Relaxed surfaces of Sr2GeTiO6 (Fm-3m)

Miller indices refer to the conventional cell with roughly a = 7.7 Å. A slab's termination, or an adsorbate's site, needn't be the most stable one. Unless it was free, the lattice is the bulk crystal's, which may come from another functional.

A (311) slab (10 Ge, 60 O, 20 Sr and 10 Ti atoms), relaxed in r2SCAN:
100
Lattice="9.4365 0 0 3.1455 10.4325 0 0 0 27.0155" pbc="T T F"
O 2.218 5.038 6.756
Ti 3.488 4.879 7.88
O 4.881 6.277 8.027
Sr 9.682 5.703 8.202
O 3.367 0.665 8.326
O 8.922 2.962 8.297
Sr 7.936 0.385 8.358
O 4.084 3.233 8.361
O 10.469 8.267 8.39
O 7.717 7.537 8.903
Ge 4.731 1.507 8.964
Ge 6.334 6.485 9.028
O 6.387 2.199 9.126
Sr 1.675 2.201 9.308
O 7.059 4.928 9.351
O 2.452 5.185 9.394
O 3.806 10.155 9.441
O 8.766 10.228 9.418
Sr 3.159 7.711 9.594
Ti 7.997 3.24 9.77
Ti 9.493 8.571 9.87
Sr 6.336 9.571 10.394
O 5.569 6.995 10.548
O 8.612 1.607 10.623
O 9.494 4.279 10.567
O 10.143 6.792 10.625
O 4.13 1.747 10.675
O 10.988 9.454 10.749
Sr 4.768 4.229 10.779
Ge 3.188 10.431 11.143
Ge 1.588 5.225 11.182
O 1.604 0.973 11.64
O 2.394 3.608 11.641
Sr 6.324 0.941 11.745
O 3.128 6.197 11.713
O 8.444 8.699 11.734
O 6.968 3.515 11.788
Sr 7.9 6.123 11.802
O 3.958 8.823 11.791
Ti 3.14 1.902 12.37
Ti 4.698 7.157 12.461
Sr 9.41 2.86 12.827
O 8.773 0.277 12.901
O 10.312 5.405 12.936
O 5.507 5.469 12.916
Sr 10.959 8.04 12.905
O 3.905 0.241 12.957
O 4.681 2.892 13.04
O 6.25 8.073 13.1
Ge 6.291 3.794 13.508
Ge 7.864 9.01 13.508
O 9.478 9.947 13.915
O 7.901 4.695 13.976
O 7.075 2.118 14.1
O 2.27 2.182 14.079
O 3.809 7.311 14.114
O 8.677 7.346 14.059
Sr 4.768 9.979 14.111
Sr 3.172 4.728 14.189
Ti 7.884 0.43 14.555
Ti 9.442 5.686 14.645
Sr 4.682 1.464 15.213
O 5.614 4.072 15.227
O 11.77 9.197 15.225
O 9.454 1.39 15.302
Sr 6.258 6.646 15.27
O 7.284 9.32 15.282
O 10.188 3.98 15.374
O 10.978 6.615 15.375
Ge 1.557 2.362 15.833
Ge 3.103 7.588 15.872
Sr 7.814 3.358 16.237
O 8.452 5.84 16.34
O 4.74 8.566 16.267
O 2.439 0.795 16.39
O 3.088 3.308 16.448
O 3.97 5.981 16.392
O 7.013 0.592 16.467
Sr 9.391 8.449 16.622
Ti 6.234 9.449 17.145
Ti 4.585 4.348 17.246
Sr 3.132 10.309 17.422
O 10.13 2.402 17.621
O 6.962 7.792 17.597
O 2.485 7.865 17.575
O 5.523 2.659 17.664
Sr 10.907 5.387 17.708
O 6.195 5.388 17.889
Ge 6.248 1.103 17.987
O 4.865 0.05 18.113
Ge 7.851 6.08 18.052
O 5.259 9.753 18.626
O 8.498 4.354 18.654
O 3.66 4.626 18.719
O 9.215 6.922 18.69
Sr 4.646 7.203 18.657
Sr 2.9 1.884 18.814
O 7.701 1.31 18.989
Ti 9.094 2.709 19.135
O 0.928 2.549 20.259

A (311) slab (5 Ge, 30 O, 10 Sr and 5 Ti atoms), relaxed in r2SCAN with the first 20 atoms held:
50
Lattice="5.4482 0 0 -2.7241 9.0348 0 0 0 26.4438" pbc="T T F"
O 1.341 3.715 11.203
O 4.107 3.715 11.203
Sr 0 8.213 11.194
O 2.724 8.226 11.167
Ge 0 4.928 11.774
O -1.341 6.141 12.346
O 1.341 6.141 12.346
Sr 0 1.643 12.355
O 2.724 1.63 12.382
Ti 2.724 7.392 12.936
O 0 4.119 13.49
Sr 2.724 4.107 13.517
O -1.341 8.643 13.526
O 1.341 8.643 13.526
Ge 2.724 0.821 14.098
O 1.383 2.034 14.669
O 4.065 2.034 14.669
Sr 0 6.571 14.678
O 2.724 6.558 14.705
Ti 0 3.285 15.259
O -0.746 5.283 7.324
O 0.746 5.283 7.324
O 0 1.004 7.785
Sr 2.724 0.951 7.838
Ti 0 6.639 8.447
Sr 0 3.267 8.796
O -1.384 7.811 8.778
O 1.384 7.811 8.778
O 2.724 3.207 8.868
Ge 0 0.06 9.338
O 1.37 1.152 10.047
O 4.078 1.152 10.047
O 0 5.735 10.031
Sr 2.724 5.695 10.07
Ti 2.724 2.467 10.567
O -1.362 4.531 15.812
O 1.362 4.531 15.812
O 0 9.016 15.771
Sr 2.724 8.972 15.844
Ge 2.724 5.734 16.554
Sr 2.724 2.536 16.976
O -1.32 6.925 17.042
O 1.32 6.925 17.042
O 0 2.535 17.14
Ti 0 8.309 17.442
Sr 0 4.927 18.029
O 1.381 0.417 18.093
O 4.067 0.417 18.093
O 2.724 4.753 18.075
Ge 0 1.448 18.762

A (210) slab (6 Ge, 36 O, 12 Sr and 6 Ti atoms), relaxed in r2SCAN:
60
Lattice="7.7049 0 0 -3.8524 8.6143 0 0 0 25.7372" pbc="T T F"
O 3.062 5.648 7.302
Sr 2.127 7.871 7.738
O 0.548 3.908 7.765
O -1.859 5.081 8.544
O -0.128 0.815 8.636
O 4.088 0.969 8.591
Ge -0.091 5.138 8.726
Ti 4.024 5.362 8.687
Sr 1.873 2.31 8.998
O 0.392 6.789 9.067
Sr 5.882 2.526 9.429
O 3.777 6.873 9.643
O 3.567 4.074 9.982
Ti 3.876 0.105 10.149
O -1.893 8.562 10.23
Ge 0.046 0.039 10.269
O 0.039 4.511 10.412
O 1.966 8.601 10.443
O 0.089 1.776 11.061
O 3.815 1.71 11.199
Sr 1.889 6.087 11.234
Sr -1.873 6.116 11.286
O 5.719 3.477 11.818
Ge 3.828 3.439 11.944
Ti 0.041 3.39 12.025
O 3.971 7.893 12.047
O 1.935 3.474 12.071
O -0.046 7.614 12.053
O 3.882 5.209 12.604
Sr 2.002 0.866 12.857
Sr 5.703 0.856 12.88
O -0.03 5.128 13.133
O -0.119 2.445 13.69
O 3.898 2.723 13.684
O 1.917 6.863 13.666
Ti 3.811 6.947 13.712
Ge 0.024 6.898 13.794
O -1.867 6.86 13.919
O 3.889 0.013 14.538
Sr 5.725 4.221 14.451
Sr 1.963 4.25 14.503
O 3.764 8.562 14.676
O 1.886 1.736 15.295
O 3.813 5.826 15.325
Ge -0.046 1.684 15.468
O 5.746 1.776 15.508
Ti 3.829 1.618 15.589
O 0.286 6.263 15.756
O 0.075 3.465 16.094
Sr -2.03 7.811 16.308
O 3.461 3.548 16.67
Sr 1.979 8.027 16.739
Ge 3.943 5.2 17.011
O 3.617 0.753 17.146
O 0.128 0.908 17.102
Ti -0.171 4.975 17.05
O -1.993 5.256 17.193
Sr 1.725 2.466 18
O 3.305 6.429 17.972
O 0.79 4.689 18.436

A (211) slab (7 Ge, 42 O, 14 Sr and 7 Ti atoms), relaxed in r2SCAN:
70
Lattice="5.4482 0 0 0 13.3452 0 0 0 26.4336" pbc="T T F"
O 2.801 1.251 7.349
O 2.808 7.975 7.314
Sr 2.807 5.775 8.38
Sr 2.8 12.381 8.381
O 0.075 5.774 8.642
O 0.079 12.465 8.606
Ti 2.803 2.32 8.691
Ge 2.8 8.991 8.653
O 1.457 10.043 9.109
O 4.134 10.053 9.114
O 1.394 3.382 9.193
O 4.218 3.375 9.191
Ge 0.078 4.55 9.944
Ti 0.077 11.254 9.888
O 2.802 7.811 10.034
O 2.802 1.064 10.058
Sr 0.078 7.8 10.128
Sr 0.078 1.147 10.158
O 1.446 5.52 10.889
O 4.153 5.516 10.888
O 1.482 12.24 10.862
O 4.129 12.246 10.866
O 0.079 3.332 11.586
Ge 2.802 13.312 11.641
Sr 2.801 3.401 11.699
Ti 2.801 6.633 11.67
O 0.077 9.949 11.659
Sr 2.802 10.033 11.683
O 1.466 1.094 12.395
O 4.136 1.096 12.396
O 1.431 7.781 12.442
O 4.174 7.78 12.441
Ti 0.077 2.224 13.217
Sr 0.078 5.604 13.244
Ge 0.078 8.897 13.217
Sr 0.078 12.189 13.19
O 2.802 12.256 13.171
O 2.802 5.537 13.263
O 1.466 3.355 14.039
O 4.136 3.352 14.037
O 1.431 10.013 13.992
O 4.174 10.014 13.993
Sr 2.801 1.048 14.735
O 0.079 1.116 14.848
Ge 2.802 4.482 14.793
O 0.077 7.845 14.774
Sr 2.802 7.761 14.75
Ti 2.801 11.161 14.763
O 1.446 12.274 15.544
O 4.153 12.277 15.546
O 4.129 5.548 15.567
O 1.482 5.553 15.572
Sr 0.078 3.302 16.275
Sr 0.078 9.993 16.305
O 2.802 3.385 16.375
O 2.802 9.983 16.4
Ti 0.077 6.539 16.546
Ge 0.078 13.244 16.49
O 1.394 1.066 17.24
O 4.218 1.073 17.243
O 4.134 7.74 17.32
O 1.457 7.751 17.325
Ti 2.803 2.128 17.743
O 0.079 5.329 17.827
Ge 2.8 8.803 17.781
O 0.075 12.02 17.791
Sr 2.8 5.413 18.052
Sr 2.807 12.018 18.054
O 2.801 3.197 19.084
O 2.808 9.818 19.119

A (110) slab (4 Ge, 24 O, 8 Sr and 4 Ti atoms), relaxed in r2SCAN:
40
Lattice="5.4482 0 0 0 7.7049 0 0 0 26.3385" pbc="T T F"
O 1.04 0 8.05
O 4.104 3.852 7.952
Sr 5.338 1.97 8.975
Sr 5.338 5.735 8.975
Ti 2.397 0 9.144
O 2.698 1.918 9.104
O 2.698 5.787 9.104
Ge 2.862 3.852 9.181
O 1.235 3.852 10.084
O 4.267 0 10.3
O 1.482 0 10.734
O 3.939 3.852 10.657
Ge 5.387 0 11.776
O 0.015 1.91 11.815
Sr 2.73 1.917 11.804
Ti 0.024 3.852 11.846
O 0.015 5.795 11.815
Sr 2.73 5.788 11.804
O 3.939 0 13.001
O 1.556 3.852 13.009
O 1.168 0 13.329
O 4.233 3.852 13.337
Ti 2.7 0 14.492
O 2.709 1.942 14.524
Sr 5.442 1.935 14.534
O 2.709 5.763 14.524
Sr 5.442 5.769 14.534
Ge 2.785 3.852 14.562
O 1.242 3.852 15.604
O 4.233 0 15.682
O 3.905 3.852 16.038
O 1.489 0 16.254
Ge 5.31 0 17.157
O 0.026 1.934 17.235
Ti 0.327 3.852 17.195
O 0.026 5.771 17.235
Sr 2.834 1.882 17.364
Sr 2.834 5.822 17.364
O 1.684 3.852 18.289
O 4.068 0 18.387
